Relaxed structures: Fd-3m YPt2(100) on P63/mcm Hf5Al3N(10-10)

3 cells of YPt2(100) on 2 of Hf5Al3N(10-10), with [011] along [0001]; the film is strained by +4.3% and −0.8% in the plane and −1.6% along its normal. The learned potential PET-MAD placed the film on the substrate, for up to three pairs of terminations. DFT then relaxed up to 6 Å on each side of the interface, with the rest of the substrate held and the rest of the film rigid, and the same atoms of each slab alone.

The interface (24 Al, 40 Hf, 8 N, 42 Pt and 21 Y atoms), relaxed in r2SCAN+rVV10:
135
Lattice="5.6287 0 0 0 16.0622 0 0 0 40.32" pbc="T T F"
Al 1.414 2.462 7.087
Al 4.224 5.57 7.089
Al 1.414 10.493 7.087
Al 4.224 13.601 7.089
Hf 0.001 0 7.667
Hf 2.816 0 7.666
Hf 0.001 8.031 7.667
Hf 2.816 8.031 7.666
Hf 4.223 3.095 8.473
Hf 1.41 4.934 8.474
Hf 4.223 11.126 8.473
Hf 1.41 12.965 8.474
Al 4.221 0.77 9.998
Hf 1.41 2.196 9.98
N 0.001 4.013 10.014
N 2.816 4.015 10.011
Hf 4.225 5.831 9.981
Al 1.408 7.258 9.998
Al 4.221 8.801 9.998
Hf 1.41 10.227 9.98
N 0.001 12.044 10.014
N 2.816 12.046 10.011
Hf 4.225 13.863 9.981
Al 1.408 15.289 9.998
Hf 4.224 3.109 11.586
Hf 1.409 4.923 11.584
Hf 4.224 11.14 11.586
Hf 1.409 12.954 11.584
Hf 0 0 12.316
Hf 2.814 0 12.316
Hf 0 8.031 12.316
Hf 2.814 8.031 12.316
Al 1.407 2.395 12.805
Al 4.221 5.636 12.805
Al 1.407 10.426 12.805
Al 4.221 13.668 12.805
Al 4.221 1.621 14.146
Al 1.407 6.41 14.146
Al 4.221 9.652 14.146
Al 1.407 14.441 14.146
Hf 0 4.016 14.634
Hf 2.814 4.016 14.634
Hf 0 12.047 14.634
Hf 2.814 12.047 14.634
Hf 1.395 0.884 15.37
Hf 4.243 7.118 15.379
Hf 1.449 8.933 15.404
Hf 4.213 15.155 15.414
Al 1.326 3.204 16.872
Al 4.193 4.779 16.921
Hf 4.313 9.821 16.933
Hf 1.402 14.251 16.887
N 5.618 -0.001 17.006
Hf 4.18 1.802 17.027
Hf 1.458 6.208 16.974
N 0.096 8.014 16.99
N 2.898 8.021 16.981
Al 1.67 11.29 16.996
Al 4.007 12.783 16.993
N 2.825 16.058 16.988
Hf 1.437 0.902 18.534
Hf 4.335 7.094 18.515
Hf 1.497 8.973 18.58
Hf 4.378 15.101 18.597
Hf 0.024 12.049 19.005
Hf 2.659 3.856 19.115
Hf 5.521 3.985 19.201
Al 1.609 14.415 19.594
Al 4.468 9.59 19.658
Al 1.823 6.456 19.869
Hf 2.804 11.889 19.938
Al 4.087 1.554 20.222
Pt 1.061 2.432 20.938
Pt 0.188 7.885 21.032
Pt 0.25 15.969 20.998
Pt 0.59 10.565 21.166
Pt 0.227 13.292 21.262
Pt 0.514 5.116 21.451
Y 3.305 14.772 22.032
Y 3.041 9.062 22.085
Y 3.336 4.129 22.165
Pt 4.554 1.393 22.867
Pt 2.044 12.015 22.878
Pt 1.783 6.771 23.131
Pt 1.672 1.086 23.194
Pt 4.696 6.604 23.156
Pt 4.823 11.842 23.205
Y 0.466 3.794 24.018
Y 0.312 9.279 23.986
Y 0.491 14.571 23.955
Pt 3.217 2.606 24.864
Pt 3.191 5.279 24.924
Pt 3.165 10.618 24.893
Pt 3.262 13.311 24.869
Pt 3.381 16.005 24.905
Pt 3.29 7.938 24.979
Y 0.422 1.177 25.883
Y 0.454 6.583 25.855
Y 0.478 11.937 25.882
Pt 1.846 3.926 26.785
Pt 4.661 3.923 26.786
Pt 1.846 9.28 26.785
Pt 4.661 9.277 26.786
Pt 1.846 14.634 26.785
Pt 4.661 14.631 26.786
Y 3.253 1.248 27.693
Y 3.253 6.602 27.693
Y 3.253 11.956 27.693
Pt 0.469 2.579 28.671
Pt 0.469 5.274 28.668
Pt 0.469 7.933 28.671
Pt 0.469 10.628 28.668
Pt 0.469 13.287 28.671
Pt 0.469 15.982 28.668
Y 3.13 3.926 29.563
Y 3.13 9.28 29.563
Y 3.13 14.634 29.563
Pt 4.397 1.248 30.32
Pt 4.397 6.602 30.32
Pt 4.397 11.956 30.32
Pt 1.567 1.242 30.831
Pt 1.567 6.596 30.831
Pt 1.567 11.95 30.831
Y 0.306 3.916 31.295
Y 0.306 9.27 31.295
Y 0.306 14.624 31.295
Pt 3.331 2.66 32.364
Pt 3.333 5.181 32.359
Pt 3.331 8.014 32.364
Pt 3.333 10.535 32.359
Pt 3.331 13.369 32.364
Pt 3.333 15.889 32.359
Y 5.53 1.241 33.227
Y 5.53 6.596 33.227
Y 5.53 11.95 33.227

The strained slab of Fd-3m YPt2(100) alone (42 Pt and 21 Y atoms), relaxed in r2SCAN+rVV10:
63
Lattice="5.6287 0 0 0 16.0622 0 0 0 25.6" pbc="T T F"
Pt 0.53 2.539 6.866
Pt 0.507 5.104 6.881
Pt 0.532 7.892 6.866
Pt 0.506 10.457 6.88
Pt 0.531 13.246 6.867
Pt 0.507 15.811 6.881
Y 3.332 3.864 7.534
Y 3.332 9.221 7.534
Y 3.332 14.573 7.534
Pt 1.921 1.144 8.62
Pt 4.782 1.169 8.646
Pt 1.921 6.496 8.621
Pt 4.784 6.524 8.648
Pt 1.921 11.85 8.62
Pt 4.783 11.877 8.647
Y 0.52 3.845 9.459
Y 0.521 9.198 9.458
Y 0.52 14.553 9.459
Pt 3.325 2.661 10.311
Pt 3.324 8.015 10.31
Pt 3.324 13.369 10.31
Pt 3.344 5.349 10.55
Pt 3.344 10.703 10.55
Pt 3.343 16.057 10.549
Y 0.533 1.175 11.419
Y 0.533 6.529 11.419
Y 0.533 11.883 11.419
Pt 1.933 3.841 12.305
Pt 4.748 3.839 12.306
Pt 1.933 9.195 12.305
Pt 4.748 9.193 12.306
Pt 1.933 14.55 12.305
Pt 4.748 14.547 12.306
Y 3.34 1.163 13.213
Y 3.34 6.517 13.213
Y 3.34 11.871 13.213
Pt 0.556 2.494 14.191
Pt 0.556 5.189 14.188
Pt 0.556 7.848 14.191
Pt 0.556 10.543 14.188
Pt 0.556 13.202 14.191
Pt 0.556 15.898 14.188
Y 3.217 3.842 15.083
Y 3.217 9.196 15.083
Y 3.217 14.55 15.083
Pt 4.484 1.164 15.84
Pt 4.484 6.518 15.84
Pt 4.484 11.872 15.84
Pt 1.653 1.157 16.351
Pt 1.653 6.511 16.351
Pt 1.653 11.865 16.351
Y 0.393 3.831 16.815
Y 0.393 9.185 16.815
Y 0.393 14.539 16.815
Pt 3.418 2.576 17.884
Pt 3.42 5.096 17.879
Pt 3.418 7.93 17.884
Pt 3.42 10.45 17.879
Pt 3.418 13.284 17.884
Pt 3.42 15.804 17.879
Y 5.617 1.157 18.747
Y 5.617 6.511 18.747
Y 5.617 11.865 18.747

The interface (24 Al, 40 Hf, 8 N, 42 Pt and 21 Y atoms), relaxed in r2SCAN+rVV10:
135
Lattice="5.6287 0 0 0 16.0622 0 0 0 40.32" pbc="T T F"
Al 1.414 2.462 7.04
Al 4.224 5.57 7.042
Al 1.414 10.493 7.04
Al 4.224 13.601 7.042
Hf 0.001 0 7.62
Hf 2.816 0 7.619
Hf 0.001 8.031 7.62
Hf 2.816 8.031 7.619
Hf 4.223 3.095 8.425
Hf 1.41 4.934 8.427
Hf 4.223 11.126 8.425
Hf 1.41 12.965 8.427
Hf 1.41 2.196 9.933
Hf 4.225 5.831 9.934
Hf 1.41 10.227 9.933
Hf 4.225 13.863 9.934
Al 4.221 0.77 9.951
N 0.001 4.013 9.966
N 2.816 4.015 9.964
Al 1.408 7.258 9.95
Al 4.221 8.801 9.951
N 0.001 12.044 9.966
N 2.816 12.046 9.964
Al 1.408 15.289 9.95
Hf 4.224 3.109 11.538
Hf 1.409 4.923 11.537
Hf 4.224 11.14 11.538
Hf 1.409 12.954 11.537
Hf 0 0 12.269
Hf 2.814 0 12.269
Hf 0 8.031 12.269
Hf 2.814 8.031 12.269
Al 1.407 2.395 12.758
Al 4.221 5.636 12.758
Al 1.407 10.426 12.758
Al 4.221 13.668 12.758
Al 4.221 1.621 14.098
Al 1.407 6.41 14.098
Al 4.221 9.652 14.098
Al 1.407 14.441 14.098
Hf 0 4.016 14.587
Hf 2.814 4.016 14.587
Hf 0 12.047 14.587
Hf 2.814 12.047 14.587
Hf 4.206 7.109 15.298
Hf 1.37 8.96 15.258
Hf 1.368 0.915 15.367
Hf 4.217 15.126 15.355
Hf 4.183 9.832 16.762
N 2.747 0.049 16.916
Hf 4.156 1.851 16.902
Al 4.416 4.796 16.91
Hf 1.384 6.226 16.921
N 2.765 8.047 16.868
N 5.553 8.023 16.872
Al 1.213 3.272 16.977
Al 1.322 11.345 16.955
Al 4.403 12.743 16.985
Hf 1.41 14.246 16.975
N 5.608 16.018 16.984
Hf 1.299 8.959 18.273
Hf 4.122 7.234 18.446
Hf 4.049 15.172 18.407
Hf 1.303 0.891 18.539
Hf 2.771 4.341 18.962
Hf 3.269 11.218 19.049
Al 4.179 1.741 19.655
Hf 5.593 4.111 19.709
Hf 0.498 11.928 19.798
Pt 1.878 14.276 19.772
Al 1.013 6.767 20.045
Al 5.035 9.111 20.612
Pt 2.488 9.085 20.686
Al 5.488 15.346 20.798
Pt 2.447 3.193 21.137
Pt 0.044 1.95 21.647
Y 3.576 6.286 21.717
Y 2.732 0.537 21.771
Y 3.349 12.011 21.8
Pt 0.607 12.992 22.249
Pt 0.652 4.893 22.334
Pt 0.67 10.333 22.429
Pt 0.667 7.642 22.45
Pt 0.608 15.444 23.05
Y 3.824 3.58 23.548
Y 3.534 9.087 23.532
Y 3.557 14.414 23.836
Pt 4.92 11.738 24.343
Pt 4.916 1.154 24.401
Pt 2.138 6.347 24.387
Pt 4.972 6.329 24.4
Pt 2.042 11.735 24.419
Pt 2.014 1.098 24.526
Y 0.908 3.737 25.289
Y 0.702 9.035 25.284
Y 0.736 14.285 25.536
Pt 3.546 2.371 26.302
Pt 3.551 5.048 26.303
Pt 3.546 7.725 26.302
Pt 3.551 10.402 26.303
Pt 3.546 13.079 26.302
Pt 3.551 15.756 26.303
Y 0.733 1.032 27.272
Y 0.733 6.386 27.272
Y 0.733 11.74 27.272
Pt 2.14 3.71 28.179
Pt 4.955 3.707 28.18
Pt 2.14 9.064 28.179
Pt 4.955 9.061 28.18
Pt 2.14 14.418 28.179
Pt 4.955 14.415 28.18
Y 3.548 1.097 29.05
Y 3.548 6.451 29.05
Y 3.548 11.805 29.05
Pt 0.736 2.32 30.046
Pt 0.736 7.674 30.046
Pt 0.736 13.028 30.046
Pt 0.73 5.014 30.072
Pt 0.73 10.368 30.072
Pt 0.73 15.722 30.072
Y 3.553 3.84 30.859
Y 3.553 9.194 30.859
Y 3.553 14.548 30.859
Pt 2.216 0.962 31.908
Pt 4.886 0.967 31.911
Pt 2.216 6.316 31.908
Pt 4.886 6.321 31.911
Pt 2.216 11.67 31.908
Pt 4.886 11.675 31.911
Y 0.739 3.712 32.761
Y 0.739 9.066 32.761
Y 0.739 14.42 32.761
Pt 3.551 2.897 33.296
Pt 3.551 8.251 33.296
Pt 3.551 13.605 33.296

The strained slab of Fd-3m YPt2(100) alone (42 Pt and 21 Y atoms), relaxed in r2SCAN+rVV10:
63
Lattice="5.6287 0 0 0 16.0622 0 0 0 25.6" pbc="T T F"
Pt 2.648 3.673 6.777
Pt 2.648 9.027 6.777
Pt 2.648 14.381 6.777
Y 3.734 0.999 7.197
Y 3.734 6.353 7.197
Y 3.734 11.707 7.197
Pt 0.665 2.382 8.074
Pt 0.661 4.961 8.075
Pt 0.665 7.737 8.074
Pt 0.661 10.315 8.075
Pt 0.665 13.091 8.074
Pt 0.661 15.669 8.075
Y 3.795 3.677 9.165
Y 3.795 9.031 9.165
Y 3.795 14.385 9.165
Pt 2.2 0.995 9.837
Pt 2.2 6.349 9.837
Pt 2.2 11.703 9.837
Pt 5.049 0.998 10.006
Pt 5.049 6.352 10.006
Pt 5.049 11.707 10.006
Y 0.911 3.671 10.885
Y 0.911 9.026 10.885
Y 0.911 14.38 10.885
Pt 3.534 2.337 11.822
Pt 3.539 5.014 11.823
Pt 3.534 7.691 11.822
Pt 3.539 10.368 11.823
Pt 3.534 13.045 11.822
Pt 3.539 15.722 11.823
Y 0.721 0.997 12.793
Y 0.721 6.351 12.793
Y 0.721 11.706 12.793
Pt 2.128 3.676 13.7
Pt 4.943 3.673 13.701
Pt 2.128 9.03 13.7
Pt 4.943 9.027 13.701
Pt 2.128 14.384 13.7
Pt 4.943 14.381 13.701
Y 3.536 1.062 14.571
Y 3.536 6.417 14.571
Y 3.536 11.771 14.571
Pt 0.724 2.286 15.567
Pt 0.718 4.98 15.593
Pt 0.724 7.64 15.567
Pt 0.718 10.334 15.593
Pt 0.724 12.994 15.567
Pt 0.718 15.688 15.593
Y 3.541 3.806 16.38
Y 3.541 9.16 16.38
Y 3.541 14.514 16.38
Pt 2.204 0.928 17.428
Pt 4.873 0.933 17.432
Pt 2.204 6.282 17.428
Pt 4.873 6.287 17.432
Pt 2.204 11.636 17.428
Pt 4.873 11.641 17.432
Y 0.727 3.677 18.282
Y 0.727 9.031 18.282
Y 0.727 14.385 18.282
Pt 3.539 2.863 18.816
Pt 3.539 8.217 18.816
Pt 3.539 13.571 18.816

The interface (24 Al, 40 Hf, 8 N, 42 Pt and 21 Y atoms), relaxed in r2SCAN+rVV10:
135
Lattice="5.6287 0 0 0 16.0622 0 0 0 40.32" pbc="T T F"
Al 1.414 2.462 7.091
Al 4.224 5.57 7.093
Al 1.414 10.493 7.091
Al 4.224 13.601 7.093
Hf 0.001 0 7.671
Hf 2.816 0 7.671
Hf 0.001 8.031 7.671
Hf 2.816 8.031 7.671
Hf 4.223 3.095 8.477
Hf 1.41 4.934 8.478
Hf 4.223 11.126 8.477
Hf 1.41 12.965 8.478
Al 4.221 0.77 10.002
Hf 1.41 2.196 9.984
N 0.001 4.013 10.018
N 2.816 4.015 10.015
Hf 4.225 5.831 9.985
Al 1.408 7.258 10.002
Al 4.221 8.801 10.002
Hf 1.41 10.227 9.984
N 0.001 12.044 10.018
N 2.816 12.046 10.015
Hf 4.225 13.863 9.985
Al 1.408 15.289 10.002
Hf 4.224 3.109 11.59
Hf 1.409 4.923 11.589
Hf 4.224 11.14 11.59
Hf 1.409 12.954 11.589
Hf 0 0 12.32
Hf 2.814 0 12.32
Hf 0 8.031 12.32
Hf 2.814 8.031 12.32
Al 1.407 2.395 12.809
Al 4.221 5.636 12.809
Al 1.407 10.426 12.809
Al 4.221 13.668 12.809
Al 4.221 1.621 14.15
Al 1.407 6.41 14.15
Al 4.221 9.652 14.15
Al 1.407 14.441 14.15
Hf 0 4.016 14.639
Hf 2.814 4.016 14.639
Hf 0 12.047 14.639
Hf 2.814 12.047 14.639
Hf 4.204 7.129 15.31
Hf 1.392 8.953 15.349
Hf 1.412 0.903 15.437
Hf 4.215 15.154 15.413
Al 4.349 4.755 16.91
N 2.781 8.04 16.886
N 5.619 8.033 16.936
N 0.03 0.023 17.027
N 2.824 0.037 17.025
Hf 4.243 1.836 17.027
Al 1.296 3.267 16.958
Hf 1.417 6.186 16.962
Hf 4.206 9.879 16.959
Al 1.484 11.311 16.978
Al 4.08 12.794 17.011
Hf 1.396 14.28 17.032
Hf 4.191 7.082 18.301
Hf 1.398 8.912 18.423
Hf 4.265 15.205 18.495
Hf 1.502 0.999 18.648
Hf 2.885 3.888 19.063
Hf 5.583 12.023 19.209
Hf 0.158 4.421 19.414
Hf 2.727 11.851 19.58
Al 4.545 1.712 20.02
Al 3.987 9.28 19.976
Al 1.344 14.562 19.973
Al 2.107 6.614 20.189
Pt 5.254 7.137 20.666
Pt 1.48 2.776 21.081
Pt 4.544 11.158 21.535
Pt 0.22 0.277 21.622
Y 4.112 14.138 21.569
Y 1.087 9.448 21.679
Pt 1.173 12.792 21.709
Y 3.974 4.282 21.86
Pt 1.177 5.452 22.204
Y 3.129 1.051 22.904
Y 3.606 7.236 23.058
Y 3.011 11.832 23.568
Pt 2.191 3.651 23.932
Pt 2.009 14.645 23.864
Pt 4.899 9.479 24.019
Pt 4.967 14.817 24.065
Pt 5.196 4.147 24.249
Pt 1.948 9.322 24.273
Y 0.486 1.352 24.853
Y 0.807 6.675 24.908
Y 0.288 12.093 24.9
Pt 3.331 16.059 25.846
Pt 3.597 2.649 25.909
Pt 3.372 5.304 25.857
Pt 3.595 7.968 25.908
Pt 3.467 13.406 25.901
Pt 3.493 10.628 26.073
Y 0.682 4.011 26.887
Y 0.682 9.366 26.887
Y 0.682 14.72 26.887
Pt 2.09 1.336 27.795
Pt 4.905 1.333 27.795
Pt 2.09 6.69 27.795
Pt 4.905 6.687 27.795
Pt 2.09 12.044 27.795
Pt 4.905 12.041 27.795
Y 3.498 4.011 28.674
Y 3.498 9.365 28.674
Y 3.498 14.72 28.674
Pt 0.678 2.67 29.649
Pt 0.678 8.024 29.649
Pt 0.678 13.378 29.649
Pt 0.688 0.007 29.655
Pt 0.688 5.361 29.655
Pt 0.688 10.715 29.655
Y 3.501 1.337 30.639
Y 3.501 6.692 30.639
Y 3.501 12.046 30.639
Pt 2.112 4.004 31.449
Pt 4.884 4.016 31.45
Pt 2.112 9.358 31.449
Pt 4.884 9.37 31.45
Pt 2.112 14.712 31.449
Pt 4.884 14.724 31.45
Y 0.684 1.343 32.609
Y 0.684 6.698 32.609
Y 0.684 12.052 32.609
Pt 3.492 0.077 33.227
Pt 3.503 2.613 33.239
Pt 3.492 5.431 33.227
Pt 3.503 7.967 33.239
Pt 3.492 10.785 33.227
Pt 3.503 13.321 33.239

The strained slab of Fd-3m YPt2(100) alone (42 Pt and 21 Y atoms), relaxed in r2SCAN+rVV10:
63
Lattice="5.6287 0 0 0 16.0622 0 0 0 25.6" pbc="T T F"
Pt 3.557 7.569 6.518
Y 3.181 4.346 7.142
Y 0.746 8.142 7.235
Y 3.595 10.367 7.549
Y 0.662 13.67 7.546
Pt 0.986 2.836 7.853
Pt 0.76 10.909 8.037
Pt 0.603 5.595 8.119
Pt 0.406 0.377 8.188
Y 3.311 1.188 8.862
Pt 2.948 12.674 8.887
Y 3.513 6.881 9.091
Pt 4.662 3.965 9.576
Pt 4.707 14.584 9.708
Pt 2.068 9.302 9.836
Pt 4.987 9.302 9.848
Pt 1.901 4.13 9.976
Pt 1.787 14.899 10.012
Y 0.476 12.084 10.593
Y 0.501 1.438 10.775
Y 0.695 6.72 10.806
Pt 3.455 2.664 11.64
Pt 3.537 5.32 11.732
Pt 3.492 8.039 11.728
Pt 3.463 10.678 11.748
Pt 3.387 13.391 11.692
Pt 3.528 16.054 11.713
Y 0.64 4.048 12.666
Y 0.64 9.402 12.666
Y 0.64 14.756 12.666
Pt 2.047 1.372 13.573
Pt 4.862 1.369 13.574
Pt 2.047 6.726 13.573
Pt 4.862 6.724 13.574
Pt 2.047 12.08 13.573
Pt 4.862 12.078 13.574
Y 3.456 4.048 14.453
Y 3.456 9.402 14.453
Y 3.456 14.756 14.453
Pt 0.646 0.043 15.434
Pt 0.636 2.706 15.428
Pt 0.646 5.397 15.434
Pt 0.636 8.06 15.428
Pt 0.646 10.751 15.434
Pt 0.636 13.414 15.428
Y 3.458 1.374 16.418
Y 3.458 6.728 16.418
Y 3.458 12.082 16.418
Pt 2.07 4.04 17.228
Pt 4.842 4.052 17.229
Pt 2.07 9.395 17.228
Pt 4.842 9.406 17.229
Pt 2.07 14.749 17.228
Pt 4.842 14.761 17.229
Y 0.642 1.38 18.388
Y 0.642 6.734 18.388
Y 0.642 12.088 18.388
Pt 3.45 0.113 19.006
Pt 3.461 2.649 19.018
Pt 3.45 5.467 19.006
Pt 3.461 8.003 19.018
Pt 3.45 10.821 19.006
Pt 3.461 13.357 19.018
